Relaxed surfaces of Pt2MoO7 (C2)

Miller indices refer to the conventional cell with roughly a = 17.5 Å, b = 4.7 Å, c = 5.4 Å, beta = 93.3°. A slab's termination, or an adsorbate's site, needn't be the most stable one. Unless it was free, the lattice is the bulk crystal's, which may come from another functional.

A (111) slab (6 Mo, 42 O and 12 Pt atoms), relaxed in r2SCAN with the first 22 atoms held:
60
Lattice="7.1842 0 0 1.0949 8.8698 0 0 0 25.0016" pbc="T T F"
O 4.83 5.228 10.737
O 3.551 1.479 10.818
O 5.946 2.753 11.313
O 5.741 7.644 11.418
O 0.224 0.007 11.782
O 7.176 5.026 12.039
O 2.54 6.243 12.095
Mo 5.47 4.513 12.224
O 1.378 2.403 12.311
Pt 1.841 4.394 12.256
O 3.652 3.577 12.53
Pt 3.172 1.632 12.783
Pt 6.768 1.638 12.789
O 3.873 8.548 13.061
O 4.976 0.793 13.155
Mo 5.69 7.662 13.208
Pt 2.044 7.755 13.278
O 4.997 5.923 13.371
O 7.382 7.243 13.511
O 6.091 3.29 13.716
O 1.765 4.365 14.184
O 0.486 0.616 14.265
O 7.834 5.801 6.925
O 1.708 3.477 7.904
O 1.84 8.584 7.863
O 3.059 5.844 8.238
Mo 1.309 5.224 8.347
O 3.262 0.949 8.407
O 5.465 7.134 8.623
Pt 4.814 5.332 8.845
O 4.403 3.302 8.865
O 6.639 4.452 9.008
Pt 2.593 2.517 9.387
Pt 6.193 2.521 9.393
O 5.83 0.537 9.53
Mo 1.565 8.417 9.502
O 0.864 6.741 9.605
O 0.814 1.684 9.728
Pt 5.062 8.666 9.805
O 3.236 8.089 10.121
O 1.994 4.216 10.278
O 2.851 1.946 14.711
O 2.782 6.768 14.863
O 5.374 8.105 15.051
O 4.107 4.293 15.575
Mo 2.434 3.64 15.747
O 5.479 1.638 15.783
Pt 5.935 3.613 15.902
Pt 3.702 0.79 16.134
Pt 7.266 0.781 16.236
O 0.525 2.741 16.169
Mo 2.606 6.818 16.584
O 6.53 5.181 16.716
O 2.978 8.848 16.659
O 8.035 7.658 16.803
O 1.926 5.143 16.911
O 3.017 2.42 17.016
Pt 6.103 6.965 17.14
O 4.177 6.602 17.404
O 5.766 8.771 17.587

A (100) slab (8 Mo, 56 O and 16 Pt atoms), relaxed in r2SCAN:
80
Lattice="5.4399 0 0 0 9.3852 0 0 0 31.7886" pbc="T T F"
O 0.029 2.623 7.373
O 0.032 7.316 7.373
O 4.468 0.251 8.349
O 4.468 4.945 8.349
O 1.796 4.416 8.418
O 1.796 9.109 8.419
Mo 0.205 3.588 8.737
Mo 0.206 8.28 8.738
Pt 2.93 1.15 9.126
Pt 2.929 5.842 9.125
O 1.253 2.066 9.783
O 4.026 2.704 9.754
O 1.252 6.758 9.783
O 4.026 7.397 9.754
O 0.066 4.356 10.806
O 0.066 9.049 10.806
O 2.856 0.516 10.989
O 2.857 5.209 10.989
Pt 3.833 3.548 11.55
Pt 3.833 8.24 11.55
Pt 1.06 1.21 11.584
Pt 1.06 5.903 11.584
O 2.04 2.856 12.217
O 2.04 7.548 12.217
O 4.79 1.966 12.295
O 4.79 6.659 12.295
O 0.87 0.359 13.41
O 3.701 4.407 13.402
O 0.871 5.052 13.411
O 3.701 9.099 13.402
Pt 2.025 3.565 14.126
Pt 2.025 8.257 14.127
Mo 4.734 1.272 14.25
Mo 4.734 5.964 14.25
O 3.203 2.106 14.571
O 3.203 6.799 14.57
O 0.394 2.618 14.685
O 0.394 7.311 14.685
O 4.862 0.389 15.894
O 2.142 4.472 15.894
O 4.862 5.081 15.894
O 2.142 9.165 15.894
O 3.889 2.618 17.103
O 3.889 7.311 17.103
O 1.081 2.106 17.218
O 1.081 6.799 17.218
Mo 4.99 1.272 17.538
Mo 4.99 5.964 17.538
Pt 2.259 3.565 17.662
Pt 2.259 8.257 17.662
O 3.413 0.359 18.378
O 0.583 4.407 18.387
O 3.413 5.052 18.378
O 0.583 9.099 18.387
O 4.933 1.966 19.494
O 4.933 6.659 19.494
O 2.244 2.856 19.572
O 2.244 7.548 19.572
Pt 3.224 1.21 20.205
Pt 0.451 3.548 20.239
Pt 3.224 5.903 20.205
Pt 0.451 8.24 20.239
O 1.427 0.516 20.799
O 1.427 5.209 20.799
O 4.218 4.356 20.983
O 4.218 9.049 20.983
O 3.031 2.066 22.006
O 0.257 2.704 22.035
O 3.031 6.758 22.006
O 0.258 7.397 22.035
Pt 1.354 1.15 22.663
Pt 1.355 5.842 22.663
Mo 4.078 3.588 23.051
Mo 4.078 8.28 23.051
O 5.256 0.251 23.44
O 2.488 4.416 23.371
O 5.256 4.945 23.44
O 2.488 9.109 23.37
O 4.255 2.623 24.415
O 4.252 7.316 24.415

A (211) slab (14 Mo, 98 O and 28 Pt atoms), relaxed in r2SCAN with the first 60 atoms held:
140
Lattice="7.1842 0 0 -1.9293 18.9193 0 0 0 27.499" pbc="T T F"
O 2.188 7.694 11.988
O 0.609 10.423 12.041
O 3.282 5.041 12.129
O -0.486 13.192 12.138
O 3.877 18.508 12.062
O 4.406 2.404 12.302
Mo 2.589 3.303 12.285
O 5.263 15.879 12.271
Pt 0.416 0.428 12.392
Pt 4.012 0.433 12.386
Pt 6.236 3.224 12.372
Mo -0.215 16.417 12.361
Pt 3.414 16.54 12.371
O 0.897 3.769 12.507
O 2.715 14.693 12.549
O 1.603 17.393 12.491
O 2.208 1.325 12.598
O -0.67 6.722 12.644
O 3.936 12.045 12.721
O 5.399 9.26 12.76
O -0.836 17.892 13.604
O 6.699 1.702 13.657
O 2.782 9.787 13.678
O 0.257 15.239 13.745
O 5.604 4.471 13.754
O 4.168 7.158 13.887
O 1.381 12.602 13.918
Mo -0.435 13.5 13.901
Mo 5.874 7.696 13.977
Pt 2.319 7.818 13.987
Pt 0.988 10.631 14.002
Pt 4.576 10.626 14.008
Pt 3.211 13.422 13.987
O 0.508 8.671 14.107
O 5.057 13.967 14.123
O 1.62 5.971 14.165
O -0.816 11.523 14.214
O 2.841 3.324 14.337
O 3.49 16.92 14.26
O 4.304 0.539 14.376
O 5.253 9.17 15.22
O 1.687 1.065 15.294
O 3.675 11.9 15.273
O 6.347 6.518 15.361
O 2.579 14.668 15.37
O 0.287 3.881 15.534
Mo 5.655 4.779 15.517
O 1.144 17.356 15.503
Pt -0.107 1.909 15.618
Pt 3.481 1.904 15.624
Pt 2.116 4.7 15.603
Mo 2.85 17.894 15.593
Pt -0.705 18.016 15.603
O 3.962 5.246 15.739
O 4.668 18.869 15.723
O 5.273 2.802 15.83
O -1.404 16.169 15.781
O 2.395 8.198 15.876
O 1.28 10.737 15.992
O -0.183 13.522 15.953
O 4.535 14.072 7.383
O 3.828 0.219 7.917
O 3.468 16.542 7.902
O 0.247 2.961 8.3
O 2.184 14.268 8.743
Mo 3.909 14.91 8.687
O 3.417 11.606 8.796
O 0.845 16.887 8.801
O 1.337 0.771 9.035
O -1.393 15.799 9.058
Pt 3.165 1.548 9.188
Mo 6.728 1.75 9.227
O 5 2.207 9.156
O 3.515 5.323 9.235
Pt 0.418 14.901 9.179
Pt -0.937 17.727 9.168
Pt 2.619 17.765 9.165
O 4.425 18.698 9.157
O -0.28 13.137 9.278
O 0.877 10.492 9.548
O 2.425 7.825 9.58
O 4.407 13.714 10.213
O 3.626 0.123 10.448
Mo 3.678 12.048 10.386
O 3.299 16.308 10.399
O 2.516 2.918 10.521
O 1.105 5.596 10.453
Mo 2.833 6.24 10.465
O -0.249 8.275 10.453
O 5.506 11.099 10.598
Pt 0.183 11.87 10.716
Pt 6.512 6.292 10.807
O 4.703 7.169 10.813
Pt 1.557 9.137 10.802
Pt 5.144 9.133 10.831
O 5.817 4.486 10.913
O 2.01 12.492 10.93
O 3.339 10.014 10.982
O 0.447 15.527 10.975
O 6.984 1.884 11.097
O -0.681 17.996 11.162
O 4.2 0.48 16.82
O 2.564 3.162 16.863
O 1.409 5.945 16.973
O 5.845 11.186 17.018
O 3.299 16.682 17.042
Mo 2.618 14.951 17.059
O 0.052 8.553 17.25
Pt 0.426 12.103 17.235
Pt -0.91 14.851 17.186
Mo 1.727 9.228 17.269
Pt 4.059 12.092 17.278
O 4.413 14.109 17.297
O 5.985 4.678 17.373
O 0.203 1.957 17.524
Pt 5.406 9.256 17.482
O 0.948 15.411 17.452
O 3.616 10.148 17.573
O 2.253 13.026 17.553
O -0.61 18.234 17.554
O 1.139 10.652 18.334
O 4.765 2.46 18.425
O 4.815 7.824 18.525
O -0.482 13.36 18.46
Pt 6.562 3.296 18.718
Mo 1.564 6.222 18.683
O 2.214 7.925 18.687
Pt 2.973 3.369 18.812
O 4.152 18.65 18.767
Mo 0.623 0.327 19.003
Pt 4.317 0.544 18.953
O 2.554 1.449 18.993
O 1.176 4.207 19.102
O 3.298 5.432 19.085
Pt 5.239 6.151 19.273
O -0.013 6.551 19.444
O 0.02 1.881 19.92
O 5.575 4.439 19.979
O -0.732 18.353 20.309
O 2.091 18.577 20.416

A (110) slab (6 Mo, 42 O and 12 Pt atoms), relaxed in r2SCAN with the first 22 atoms held:
60
Lattice="5.4399 0 0 -0.578 8.9185 0 0 0 28.1459" pbc="T T F"
O 3.683 3.363 11.817
O 4.862 5.938 11.801
Pt 3.788 1.376 12.164
O 2.142 5.777 12.389
O 3.398 8.315 12.474
Pt 2.008 3.844 12.811
O 2.008 1.807 12.99
O 0.601 8.148 13.122
Pt 2.276 7.229 13.734
O 4.779 1.661 13.895
O 0.37 4.139 13.857
O 3.177 3.882 14.345
Pt 1.074 0.765 14.429
O 3.914 6.444 14.485
O 2.276 8.893 14.922
Mo 4.717 3.349 15.035
O 1.107 6.418 15.036
O 0.886 2.313 15.701
O -0.495 8.559 15.776
Mo 5.007 6.526 15.902
O 3.683 2.128 16.345
O 4.862 4.703 16.329
O 3.572 4.385 7.339
O 3.744 0.596 7.775
Pt 3.68 2.455 7.817
O 2.196 6.942 7.859
Pt 2.054 5.083 8.319
O 1.818 3.046 8.351
O 1.186 0.488 8.603
Pt 2.251 8.48 9.135
O 0.308 5.436 9.29
O 4.831 2.909 9.358
Pt 1.08 1.983 9.881
O 3.082 4.952 9.916
O 3.951 7.681 9.902
O 2.872 1.209 10.365
Mo 4.765 4.616 10.511
O 1.141 7.664 10.544
O 0.868 3.582 11.178
O 0.099 0.876 11.252
Mo -0.434 7.776 11.32
Pt 3.768 0.142 16.675
O 2.229 4.561 17.046
O 3.369 7.088 17.02
O 1.961 0.581 17.417
Pt 2.051 2.623 17.359
O 0.608 6.836 17.666
O 4.738 0.449 18.38
O 0.39 3.027 18.379
Pt 2.299 6.061 18.384
Pt 0.491 8.433 18.879
O 3.191 2.549 18.953
O 3.956 5.445 19.264
Mo 4.864 2.086 19.5
O 2.103 7.646 19.57
O 1.336 5.156 19.859
O 0.703 0.958 20.189
Mo -0.316 5.063 20.532
O 4.866 3.278 21.018
O 4.944 6.075 21.863
